Relaxed structures from a DFT study of these cases:
- HfCl4 adsorbed on a full inhibitor layer of hexanethiol (bound by HexSH → C6H13S* + ½ H2; 5.7 per nm²) on bare Ru(0001)
- the reaction [C6H13S]* + HfCl4 → Cl* + [C6H13S]HfCl3 at a full inhibitor layer of hexanethiol (bound by HexSH → C6H13S* + ½ H2; 5.7 per nm²) on bare Ru(0001)
- HfCl4 adsorbed on a full inhibitor layer of hexanethiol (bound by HexSH → C6H13S* + ½ H2; 5.7 per nm²), less one molecule per cell, on bare Ru(0001)
- the reaction [C6H13S]* + HfCl4 → Cl* + [C6H13S]HfCl3* at a full inhibitor layer of hexanethiol (bound by HexSH → C6H13S* + ½ H2; 5.7 per nm²), less one molecule per cell, on bare Ru(0001)
- the reaction HfCl4 → HfCl3* + Cl* at a full inhibitor layer of hexanethiol (bound by HexSH → C6H13S* + ½ H2; 5.7 per nm²), less one molecule per cell, on bare Ru(0001)

They can include metastable forms and reference structures, such as a clean host or a free molecule. Learned potentials proposed many of the starting structures, and made any amorphous part.

A slab (C48ClH104Ru100S8), relaxed in r2SCAN+rVV10 with the first 50 atoms held:
261
Lattice="13.485 0 0 -6.7425 11.6784 0 0 0 35" pbc="T T F"
Ru 0 1.557 6
Ru 2.697 1.557 6
Ru 5.394 1.557 6
Ru 8.091 1.557 6
Ru 10.788 1.557 6
Ru -1.349 3.893 6
Ru 1.348 3.893 6
Ru 4.045 3.893 6
Ru 6.742 3.893 6
Ru 9.439 3.893 6
Ru -2.697 6.229 6
Ru 0 6.229 6
Ru 2.697 6.229 6
Ru 5.394 6.229 6
Ru 8.091 6.229 6
Ru -4.046 8.564 6
Ru -1.349 8.564 6
Ru 1.348 8.564 6
Ru 4.045 8.564 6
Ru 6.742 8.564 6
Ru -5.394 10.9 6
Ru -2.697 10.9 6
Ru 0 10.9 6
Ru 2.697 10.9 6
Ru 5.394 10.9 6
Ru 1.348 0.779 8.126
Ru 4.045 0.779 8.126
Ru 6.742 0.779 8.126
Ru 9.439 0.779 8.126
Ru 12.136 0.779 8.126
Ru 0 3.114 8.126
Ru 2.697 3.114 8.126
Ru 5.394 3.114 8.126
Ru 8.091 3.114 8.126
Ru 10.788 3.114 8.126
Ru -1.349 5.45 8.126
Ru 1.348 5.45 8.126
Ru 4.045 5.45 8.126
Ru 6.742 5.45 8.126
Ru 9.439 5.45 8.126
Ru -2.697 7.786 8.126
Ru 0 7.786 8.126
Ru 2.697 7.786 8.126
Ru 5.394 7.786 8.126
Ru 8.091 7.786 8.126
Ru -4.046 10.121 8.126
Ru -1.349 10.121 8.126
Ru 1.348 10.121 8.126
Ru 4.045 10.121 8.126
Ru 6.742 10.121 8.126
Ru 8.093 1.561 10.231
Ru 1.35 3.892 10.246
Ru 4.045 3.893 10.239
Ru 9.433 3.895 10.24
Ru -2.7 6.236 10.248
Ru -0.005 6.229 10.245
Ru 5.39 6.238 10.232
Ru -4.025 8.561 10.246
Ru -1.352 8.553 10.245
Ru 1.344 8.562 10.235
Ru 4.038 8.558 10.232
Ru 6.736 8.564 10.24
Ru -5.387 10.902 10.221
Ru -2.701 10.904 10.247
Ru 0.008 10.903 10.246
Ru 2.696 10.907 10.228
Ru 5.408 10.899 10.248
Ru 0.028 1.547 10.278
Ru 2.675 1.538 10.274
Ru 5.394 1.562 10.255
Ru 10.789 1.567 10.256
Ru -1.357 3.902 10.256
Ru 6.751 3.886 10.262
Ru 2.692 6.234 10.271
Ru 8.107 6.221 10.253
Ru 4.107 0.749 12.308
Ru 9.469 0.738 12.293
Ru 6.754 0.81 12.32
Ru 12.101 0.792 12.314
Ru 0.02 3.086 12.303
Ru 2.732 3.137 12.31
Ru 5.424 3.121 12.326
Ru 8.098 3.099 12.328
Ru 10.811 3.119 12.319
Ru -1.312 5.478 12.317
Ru 1.305 5.456 12.315
Ru 4.042 5.453 12.301
Ru 6.721 5.464 12.293
Ru 9.468 5.459 12.33
Ru -2.706 7.781 12.292
Ru -0.01 7.803 12.312
Ru 2.73 7.778 12.32
Ru 5.421 7.772 12.296
Ru 8.101 7.772 12.313
Ru -4.02 10.081 12.317
Ru -1.379 10.116 12.322
Ru 1.357 10.12 12.298
Ru 4.047 10.107 12.294
Ru 6.73 10.094 12.299
Ru 1.345 0.829 12.605
S 1.31 8.637 14.046
S -5.389 10.68 14.009
S 5.452 0.015 14.087
S 9.343 3.948 14.075
S 3.995 4.021 14.085
S 6.729 7.011 14.113
S 4.031 11.622 14.07
S 0.936 2.35 14.321
Cl -0.129 5.513 14.472
H 4.72 7.561 15.34
H -1.234 2.409 15.368
H 7.543 4.585 15.476
H 8.933 0.23 15.557
H -0.456 0.835 15.637
H 4.033 1.205 15.607
C -0.297 1.914 15.638
H 2.237 4.578 15.586
C 5.781 7.681 15.572
H 8.59 8.41 15.632
H 5.998 8.753 15.575
H -3.441 9.348 15.619
C 10.014 0.307 15.704
C 4.722 0.37 15.746
C 8.609 4.489 15.69
C 3.324 4.637 15.695
H -0.329 9 15.723
H 3.616 5.688 15.75
C 0.763 8.99 15.781
C -5.221 10.514 15.849
H 10.257 1.355 15.892
H 9.02 5.487 15.86
H -2.6 11.148 15.948
H 1.112 10.005 15.985
C -4.412 9.261 16.124
H -4.743 11.429 16.211
H 7.251 10.46 16.258
H 8.499 2.56 16.628
H 0.911 7.006 16.596
H 3.5 10.047 16.616
H 6.633 0.033 16.696
H 3.486 2.811 16.805
H 5.879 5.945 16.827
C 1.269 8.015 16.826
H 2.366 7.976 16.797
C 3.774 11.09 16.817
C 5.719 0.61 16.87
H 6.012 1.665 16.897
H 0.395 3.52 16.864
C 8.882 3.562 16.852
C 3.824 3.849 16.885
H 4.921 3.823 16.88
C 6.19 6.995 16.858
H 7.283 6.984 16.937
H 4.869 11.121 16.85
C 0.26 2.435 16.951
H 9.965 3.466 16.999
H 1.261 2.013 17.115
H -3.713 6.894 17.211
H -2.33 7.953 17.246
C -4.2 8.948 17.602
C -3.28 7.742 17.755
H 11.866 2.538 18
H 7.145 4.083 18.021
H 4.51 7.666 18.034
C 8.237 4.085 18.134
C 5.606 7.67 18.093
H 5.9 8.728 18.104
H 8.322 8.749 18.089
H -3.772 9.815 18.119
H -1.827 10.767 18.129
H 2.109 11.509 18.112
C 5.087 0.172 18.19
C -0.613 2.129 18.16
C 3.327 4.447 18.195
H 2.231 4.466 18.192
C 0.8 8.45 18.214
H -0.298 8.462 18.235
C 3.205 11.556 18.153
H 4.091 0.628 18.287
H 10.192 0.937 18.289
H 12.749 1.042 18.262
H 8.519 5.136 18.279
H 3.647 5.494 18.263
H 1.112 9.488 18.393
H -1.185 6.233 18.712
H -2.621 5.223 18.79
H 1.014 6.539 19.199
C -2.998 7.322 19.19
H 6.904 0.063 19.34
H 8.303 2.252 19.27
C -2.121 6.076 19.256
H 3.444 9.716 19.26
H 3.491 2.64 19.351
C 8.625 3.294 19.375
C 3.818 3.686 19.417
H 4.916 3.658 19.409
H 0.042 3.789 19.359
H 5.758 5.946 19.375
C 6.057 7.002 19.385
H 7.154 6.999 19.424
C 1.311 7.583 19.357
H 2.409 7.583 19.355
C 3.702 10.778 19.362
H 4.8 10.82 19.395
C 5.888 0.46 19.45
C -0.037 2.697 19.45
H 9.72 3.263 19.452
H 5.992 1.543 19.591
H 0.99 2.327 19.583
H -3.944 7.138 19.713
H -2.514 8.15 19.722
H -1.873 5.801 20.284
H 11.591 2.689 20.524
H -1.566 10.433 20.538
H 6.957 3.865 20.603
H 4.415 7.667 20.596
C 5.511 7.673 20.636
H 5.802 8.73 20.635
H 2.035 11.284 20.607
H 4.193 0.191 20.74
H 10.121 0.714 20.736
C -0.862 2.355 20.683
C 8.052 3.882 20.658
H 2.24 4.31 20.728
C 3.335 4.285 20.729
H 8.332 4.94 20.724
H -0.294 8.054 20.701
C 0.803 8.061 20.712
C 3.129 11.328 20.661
C -1.511 11.519 20.68
H 12.575 1.265 20.793
H 3.658 5.331 20.786
H 1.096 9.108 20.853
H 0.989 6.182 21.777
H 8.26 2.088 21.859
H 3.506 2.478 21.917
C 8.518 3.148 21.908
C 3.833 3.522 21.948
H -0.316 4.073 21.885
H 5.694 5.956 21.95
C 5.982 7.01 21.923
C 1.306 7.223 21.879
H 2.398 7.224 21.925
H 3.352 9.538 21.869
C 3.611 10.599 21.906
C 5.952 0.152 21.983
C -0.318 2.982 21.959
H 9.604 3.217 22.017
H 4.926 3.518 21.988
H 7.071 7.053 22.008
H 4.698 10.668 22.005
H 0.239 11.463 21.962
H 0.71 2.664 22.147
H 5.99 1.229 22.162
H -0.916 2.71 22.831
H 8.066 3.563 22.811
H 5.558 7.496 22.804
H 0.931 7.596 22.833
H 3.168 11.02 22.812
H -1.289 11.368 22.837
H 3.467 3.96 22.878

A molecule (C6Cl3H13HfS), relaxed in r2SCAN+rVV10:
24
C6Cl3H13HfS
C 0.995 -0.611 3.812
C 1.073 -0.211 2.345
C -0.238 -0.435 1.602
C -0.168 -0.031 0.136
C -1.482 -0.254 -0.598
C -1.454 0.134 -2.069
S -0.379 -1.002 -3.064
H 1.943 -0.447 4.325
H 0.739 -1.668 3.916
H 0.229 -0.034 4.335
H 1.868 -0.777 1.848
H 1.355 0.845 2.264
H -0.519 -1.493 1.675
H -1.037 0.127 2.101
H 0.628 -0.595 -0.361
H 0.112 1.026 0.061
H -2.271 0.34 -0.123
H -1.786 -1.302 -0.515
H -2.442 0.085 -2.524
H -1.116 1.178 -2.162
Hf 0.727 0.856 -4.02
Cl 1.863 2.038 -2.377
Cl 2.206 0.006 -5.567
Cl -0.844 2.223 -5.04

A slab (C48Cl4H104HfRu100S8), relaxed in r2SCAN+rVV10 with the first 50 atoms held:
265
Lattice="13.485 0 0 -6.7425 11.6784 0 0 0 32.5" pbc="T T F"
Ru 0 1.557 6
Ru 2.697 1.557 6
Ru 5.394 1.557 6
Ru 8.091 1.557 6
Ru 10.788 1.557 6
Ru -1.349 3.893 6
Ru 1.348 3.893 6
Ru 4.045 3.893 6
Ru 6.742 3.893 6
Ru 9.439 3.893 6
Ru -2.697 6.229 6
Ru 0 6.229 6
Ru 2.697 6.229 6
Ru 5.394 6.229 6
Ru 8.091 6.229 6
Ru -4.046 8.564 6
Ru -1.349 8.564 6
Ru 1.348 8.564 6
Ru 4.045 8.564 6
Ru 6.742 8.564 6
Ru -5.394 10.9 6
Ru -2.697 10.9 6
Ru 0 10.9 6
Ru 2.697 10.9 6
Ru 5.394 10.9 6
Ru 1.348 0.779 8.126
Ru 4.045 0.779 8.126
Ru 6.742 0.779 8.126
Ru 9.439 0.779 8.126
Ru 12.136 0.779 8.126
Ru 0 3.114 8.126
Ru 2.697 3.114 8.126
Ru 5.394 3.114 8.126
Ru 8.091 3.114 8.126
Ru 10.788 3.114 8.126
Ru -1.349 5.45 8.126
Ru 1.348 5.45 8.126
Ru 4.045 5.45 8.126
Ru 6.742 5.45 8.126
Ru 9.439 5.45 8.126
Ru -2.697 7.786 8.126
Ru 0 7.786 8.126
Ru 2.697 7.786 8.126
Ru 5.394 7.786 8.126
Ru 8.091 7.786 8.126
Ru -4.046 10.121 8.126
Ru -1.349 10.121 8.126
Ru 1.348 10.121 8.126
Ru 4.045 10.121 8.126
Ru 6.742 10.121 8.126
Ru 0.005 1.566 10.25
Ru 2.688 1.557 10.239
Ru 8.091 1.551 10.225
Ru 4.039 3.893 10.241
Ru 6.736 3.895 10.243
Ru 9.435 3.911 10.247
Ru -2.708 6.229 10.23
Ru -0.002 6.215 10.25
Ru 5.395 6.233 10.238
Ru 1.347 8.56 10.236
Ru 4.037 8.557 10.239
Ru 6.732 8.564 10.243
Ru -5.394 10.91 10.233
Ru -2.696 10.899 10.247
Ru 2.696 10.904 10.238
Ru 5.404 10.894 10.243
Ru 5.393 1.561 10.252
Ru 10.784 1.558 10.256
Ru -1.357 3.897 10.277
Ru 1.349 3.883 10.252
Ru 2.697 6.23 10.257
Ru 8.126 6.205 10.286
Ru -4.044 8.561 10.254
Ru -1.349 8.558 10.251
Ru 0.01 10.899 10.252
Ru 9.466 0.739 12.301
Ru 1.345 0.824 12.331
Ru 4.098 0.77 12.288
Ru 6.743 0.803 12.322
Ru 12.125 0.827 12.319
Ru 0.012 3.122 12.302
Ru 2.692 3.118 12.341
Ru 5.407 3.116 12.301
Ru 8.074 3.086 12.283
Ru 10.827 3.098 12.312
Ru 1.325 5.415 12.281
Ru 4.026 5.438 12.318
Ru 6.707 5.466 12.318
Ru -2.692 7.831 12.314
Ru 0.023 7.781 12.307
Ru 2.728 7.768 12.324
Ru 5.419 7.771 12.293
Ru 8.059 7.801 12.313
Ru -4.042 10.113 12.321
Ru -1.385 10.125 12.318
Ru 1.355 10.103 12.313
Ru 4.048 10.118 12.303
Ru 6.754 10.122 12.301
Ru -1.279 5.421 12.357
Ru 9.424 5.4 12.581
S -2.545 6.399 14.014
S -5.432 10.935 14.015
S 5.42 0.049 14.118
S 6.718 6.974 14.141
S 1.267 8.611 14.073
S 4.076 11.615 14.085
S 9.066 3.722 14.204
S 3.75 4.081 14.188
H 4.511 7.428 15.07
H 6.936 4.208 15.201
H 1.662 4.805 15.16
H 8.848 0.174 15.41
H 3.525 0.653 15.457
C 5.52 7.49 15.486
H -0.555 9.178 15.462
C 4.599 0.712 15.648
C 7.932 4.086 15.629
C 2.675 4.715 15.567
C 9.91 0.203 15.667
H 4.879 1.768 15.685
H 5.745 8.544 15.678
C 0.493 8.991 15.709
H 3.044 5.715 15.81
C -2.829 6.535 15.829
C -5.749 10.961 15.832
H 9.58 6.713 15.926
H 6.646 10.992 15.921
H 10.167 1.222 15.965
H 8.252 5.046 16.04
H 8.011 8.84 16.018
H 0.938 9.933 16.04
H 10.768 4.404 16.093
H -2.304 7.443 16.137
H 1.399 0.225 16.21
H 7.631 2.052 16.253
H 0.273 6.955 16.364
H -4.056 9.781 16.423
H 3.263 9.86 16.388
H 2.344 2.801 16.475
H 5.409 5.591 16.468
C -5.147 9.754 16.527
C -2.365 5.31 16.597
H -1.271 5.259 16.575
C 7.981 2.999 16.683
C 5.699 6.62 16.711
H -1.966 10.562 16.75
C 3.515 10.868 16.738
C 2.737 3.784 16.76
C 0.65 7.907 16.754
H 4.595 10.872 16.928
C -1.742 11.626 16.891
H 6.085 0.015 17.037
H 9.019 2.838 16.995
H 3.787 3.628 17.041
H 6.762 6.58 16.978
H 1.714 7.754 16.974
H 6.089 3.416 17.636
H 3.834 7.164 17.65
H 0.915 4.443 17.705
H -1.166 8.388 17.808
H 1.695 11.304 17.804
H 3.197 0.491 17.938
C 7.151 3.366 17.909
C 4.9 7.118 17.908
C 1.975 4.326 17.964
C -2.869 5.332 18.036
H 9.519 5.382 18.031
C -0.094 8.303 18.028
C -5.54 9.708 18
C 2.766 11.197 18.025
C 4.275 0.452 18.136
H 5.195 8.149 18.141
H 6.85 9.716 18.08
H 7.421 4.38 18.233
H 2.343 5.333 18.2
H 8.158 7.579 18.238
H 4.578 1.485 18.347
H 0.222 9.31 18.329
H 9.833 0.505 18.382
H 10.732 3.202 18.35
H -2.532 6.249 18.536
H -5.2 10.623 18.503
H -3.899 8.486 18.682
C 8.489 8.495 18.742
H 7.009 1.405 18.803
H 2.569 9.199 18.806
H -1.334 4.078 18.88
C 11.055 4.124 18.852
H 4.765 5.22 18.917
H -0.207 6.34 18.921
H 1.691 2.448 18.986
C 7.341 2.413 19.081
C 5.09 6.245 19.14
H -2.507 10.225 19.129
C 2.942 10.176 19.138
C 2.109 3.442 19.197
C 0.098 7.355 19.204
H 8.413 2.324 19.301
H 4.01 10.036 19.346
H 3.175 3.278 19.409
H 6.161 6.176 19.371
H 1.166 7.288 19.448
C -2.21 11.257 19.356
H -1.129 11.217 19.552
H 5.533 2.908 20.135
H 3.278 6.829 20.125
H 0.376 4.189 20.217
H 9.41 4.189 20.229
H -1.748 7.841 20.181
H 6.96 8.464 20.247
C 8.055 8.45 20.201
H 1.161 10.747 20.192
C 6.611 2.866 20.338
C 10.504 4.152 20.272
H 2.732 0.064 20.432
C 1.438 4.025 20.431
C 4.347 6.76 20.362
C -0.681 7.807 20.433
C 2.224 10.593 20.415
H 8.254 6.309 20.465
C 3.813 0.039 20.617
H 6.907 3.896 20.574
H 1.857 5.016 20.637
H 4.671 7.786 20.575
H 10.613 2.023 20.668
H -0.403 8.84 20.671
H -5.096 9.368 20.702
Cl 6.075 11.531 20.66
H 2.602 11.571 20.738
H 4.101 1.072 20.844
H -2.672 5.084 20.756
H -3.807 7.22 20.948
C 8.585 7.234 20.944
C 10.943 2.966 21.115
H -1.451 2.922 21.196
H 6.596 0.936 21.325
H 1.981 8.608 21.252
H 4.231 4.863 21.404
C 6.88 1.969 21.538
H 1.159 2.147 21.466
H -0.755 5.892 21.457
C 2.367 9.586 21.545
C 4.549 5.892 21.594
H -2.934 9.791 21.618
C 1.579 3.137 21.657
C -0.47 6.927 21.657
H 7.944 1.969 21.792
H 3.418 9.439 21.811
C -2.63 10.823 21.813
H 2.63 2.996 21.925
H 5.605 5.862 21.88
H 0.58 6.919 21.961
H 8.247 7.214 21.982
H -1.558 10.809 22.031
H 10.533 3.017 22.125
H 6.324 2.293 22.419
H 1.838 9.905 22.445
H 1.069 3.558 22.526
H 3.983 6.267 22.45
H -1.059 7.279 22.507
H -3.148 11.163 22.711
Hf 5.916 11.098 22.924
Cl 5.944 8.822 23.3
Cl 10.722 0.343 23.765
Cl 0.978 0.355 24.007

A slab (C48Cl4H104HfRu100S8), relaxed in r2SCAN+rVV10 with the first 50 atoms held:
265
Lattice="13.485 0 0 -6.7425 11.6784 0 0 0 32.5" pbc="T T F"
Ru 0 1.557 6
Ru 2.697 1.557 6
Ru 5.394 1.557 6
Ru 8.091 1.557 6
Ru 10.788 1.557 6
Ru -1.349 3.893 6
Ru 1.348 3.893 6
Ru 4.045 3.893 6
Ru 6.742 3.893 6
Ru 9.439 3.893 6
Ru -2.697 6.229 6
Ru 0 6.229 6
Ru 2.697 6.229 6
Ru 5.394 6.229 6
Ru 8.091 6.229 6
Ru -4.046 8.564 6
Ru -1.349 8.564 6
Ru 1.348 8.564 6
Ru 4.045 8.564 6
Ru 6.742 8.564 6
Ru -5.394 10.9 6
Ru -2.697 10.9 6
Ru 0 10.9 6
Ru 2.697 10.9 6
Ru 5.394 10.9 6
Ru 1.348 0.779 8.126
Ru 4.045 0.779 8.126
Ru 6.742 0.779 8.126
Ru 9.439 0.779 8.126
Ru 12.136 0.779 8.126
Ru 0 3.114 8.126
Ru 2.697 3.114 8.126
Ru 5.394 3.114 8.126
Ru 8.091 3.114 8.126
Ru 10.788 3.114 8.126
Ru -1.349 5.45 8.126
Ru 1.348 5.45 8.126
Ru 4.045 5.45 8.126
Ru 6.742 5.45 8.126
Ru 9.439 5.45 8.126
Ru -2.697 7.786 8.126
Ru 0 7.786 8.126
Ru 2.697 7.786 8.126
Ru 5.394 7.786 8.126
Ru 8.091 7.786 8.126
Ru -4.046 10.121 8.126
Ru -1.349 10.121 8.126
Ru 1.348 10.121 8.126
Ru 4.045 10.121 8.126
Ru 6.742 10.121 8.126
Ru 8.087 1.548 10.228
Ru 0.009 1.566 10.241
Ru 2.688 1.555 10.241
Ru 4.037 3.892 10.242
Ru 6.733 3.897 10.24
Ru 9.435 3.912 10.246
Ru -2.707 6.226 10.227
Ru -0.001 6.213 10.249
Ru 5.395 6.233 10.242
Ru -4.041 8.561 10.248
Ru -1.349 8.557 10.247
Ru 1.351 8.559 10.238
Ru 6.731 8.564 10.246
Ru -5.396 10.909 10.231
Ru -2.695 10.899 10.243
Ru 2.693 10.904 10.239
Ru 5.405 10.894 10.242
Ru 5.392 1.561 10.254
Ru 10.783 1.558 10.251
Ru -1.357 3.896 10.278
Ru 1.348 3.883 10.251
Ru 2.698 6.23 10.259
Ru 8.125 6.205 10.283
Ru 4.037 8.559 10.253
Ru 0.014 10.897 10.252
Ru 1.338 0.817 12.335
Ru 4.091 0.769 12.289
Ru 6.736 0.8 12.324
Ru 9.44 0.755 12.308
Ru 12.113 0.808 12.314
Ru 0.009 3.114 12.301
Ru 2.689 3.117 12.341
Ru 5.407 3.115 12.304
Ru 8.07 3.09 12.278
Ru 10.83 3.1 12.315
Ru 1.323 5.41 12.283
Ru 4.025 5.435 12.325
Ru 6.709 5.466 12.318
Ru -2.691 7.829 12.309
Ru 0.025 7.78 12.301
Ru 2.729 7.765 12.328
Ru 5.42 7.766 12.301
Ru 8.06 7.8 12.31
Ru -4.036 10.109 12.317
Ru -1.382 10.12 12.312
Ru 1.355 10.097 12.314
Ru 4.069 10.115 12.314
Ru 6.756 10.124 12.309
Ru -1.272 5.417 12.357
Ru 9.419 5.397 12.571
S -2.55 6.394 14.006
S -5.405 10.917 14.019
S 5.408 0.052 14.109
S 10.795 0.052 14.051
S 6.771 6.966 14.15
S 1.254 8.607 14.077
S 9.079 3.72 14.192
S 3.759 4.066 14.188
H 4.547 7.46 15.044
H 6.931 4.093 15.199
H 1.667 4.703 15.208
H -0.647 9.036 15.409
H 3.562 0.615 15.517
C 5.554 7.542 15.46
C 7.937 4.033 15.62
C 2.692 4.669 15.59
H 5.775 8.602 15.614
C 4.641 0.702 15.667
H 4.894 1.765 15.691
C 0.405 8.93 15.687
C 10.836 0.495 15.836
H 3.019 5.689 15.807
C -2.89 6.536 15.807
C -5.732 10.907 15.838
H 10.521 1.541 15.878
H 9.51 6.666 15.871
H 6.666 10.841 15.92
H 8.199 5.015 16.022
H 0.77 9.901 16.025
H 11.884 0.442 16.138
H 10.797 4.417 16.118
H -2.419 7.473 16.115
H 8.166 8.813 16.06
H 1.331 0.202 16.221
H 7.784 1.984 16.244
H 0.332 6.88 16.337
H 3.368 10.219 16.356
H 2.529 2.743 16.522
H 5.504 5.666 16.487
H -3.975 9.852 16.499
H 2.165 11.495 16.47
C -2.394 5.348 16.613
H -1.299 5.349 16.631
C -5.065 9.754 16.562
C 8.061 2.954 16.675
C 5.731 6.714 16.713
C 0.619 7.86 16.736
C 3.216 11.26 16.67
C 2.837 3.76 16.794
H -1.812 10.556 16.754
C -1.642 11.629 16.898
H 6.183 0.073 17.031
H 9.106 2.871 16.997
H 6.783 6.74 17.023
H 1.684 7.796 16.988
H 3.899 3.696 17.066
H 6.135 3.239 17.608
H 3.8 7.149 17.567
H -1.259 8.19 17.744
H 0.969 4.217 17.768
C 7.195 3.271 17.892
C 4.855 7.191 17.865
H 3.28 0.391 17.95
C 2.041 4.239 18.003
C -2.952 5.39 18.03
H 9.437 5.363 17.983
C -0.189 8.192 17.99
C -5.521 9.724 18.018
H 6.867 9.676 18.044
C 4.359 0.413 18.149
H 5.066 8.247 18.081
H 7.387 4.304 18.209
H 2.286 5.289 18.208
C 3.516 11.393 18.159
H 0.038 9.219 18.298
H 4.558 11.1 18.342
H 4.602 1.461 18.359
H 8.269 7.618 18.354
H 10.185 0.768 18.459
H 10.783 3.291 18.469
H -2.7 6.35 18.495
H -5.258 10.672 18.504
H 2.642 9.504 18.722
H 7.181 1.314 18.802
C 8.522 8.57 18.838
C 11.016 4.261 18.929
H 4.841 5.307 18.901
H -0.15 6.225 18.88
H -3.867 8.616 18.852
H 1.554 10.874 18.872
H -1.376 4.297 19.014
C 2.593 10.556 19.034
C 7.443 2.344 19.074
H 2.07 2.356 19.059
C 5.065 6.359 19.122
H -2.322 10.186 19.138
C 0.055 7.262 19.169
H 8.517 2.331 19.301
C 2.311 3.409 19.253
H 6.127 6.386 19.399
H 1.119 7.294 19.437
C -2.087 11.232 19.37
H 3.388 3.434 19.471
H -1.009 11.251 19.583
H 3.164 6.754 20.032
H 5.6 2.728 20.111
H -1.846 7.553 20.123
H 9.3 4.304 20.215
H 6.891 8.56 20.232
C 6.675 2.756 20.323
H 0.468 3.803 20.272
C 10.391 4.339 20.315
C 4.225 6.817 20.303
C 7.988 8.568 20.265
C -0.784 7.637 20.384
H -3.931 11.663 20.385
C 1.542 3.889 20.476
H 4.424 7.877 20.501
C 2.921 10.661 20.518
Cl 13.133 0.322 20.635
H 6.905 3.803 20.557
H 1.734 4.957 20.627
H 8.206 6.444 20.635
H -0.622 8.694 20.616
C -2.857 11.655 20.614
H 3.951 10.307 20.668
H 9.651 0.038 20.815
H -2.868 5.316 20.752
H -5.219 9.511 20.75
H 4.142 1.011 20.87
H 10.608 2.251 20.856
C 8.486 7.396 21.094
H 1.993 8.804 21.136
H -3.909 7.408 21.175
H 6.774 0.829 21.312
C 10.849 3.24 21.256
H 0.948 10.218 21.283
H -1.552 3.272 21.405
H 4.31 4.936 21.365
H -0.651 5.731 21.416
C 1.975 9.864 21.401
C 6.991 1.879 21.526
H 1.711 2.052 21.612
C 4.487 5.997 21.556
C -0.491 6.793 21.616
H -2.882 9.716 21.586
C 1.885 3.121 21.743
H 8.049 1.947 21.793
C -2.595 10.748 21.808
H 5.527 6.103 21.879
H 0.55 6.912 21.932
H 2.938 3.247 22.01
H 8.076 7.413 22.106
H -1.533 10.74 22.071
H 10.377 3.328 22.236
H 6.406 2.165 22.403
H 3.847 6.3 22.387
H -1.127 7.076 22.458
H 2.236 9.951 22.458
H 1.288 3.458 22.594
H -3.151 11.069 22.69
Hf 5.932 11.326 22.801
Cl 5.611 9.048 22.969
Cl 10.806 0.683 23.665
Cl 0.999 0.206 24.109
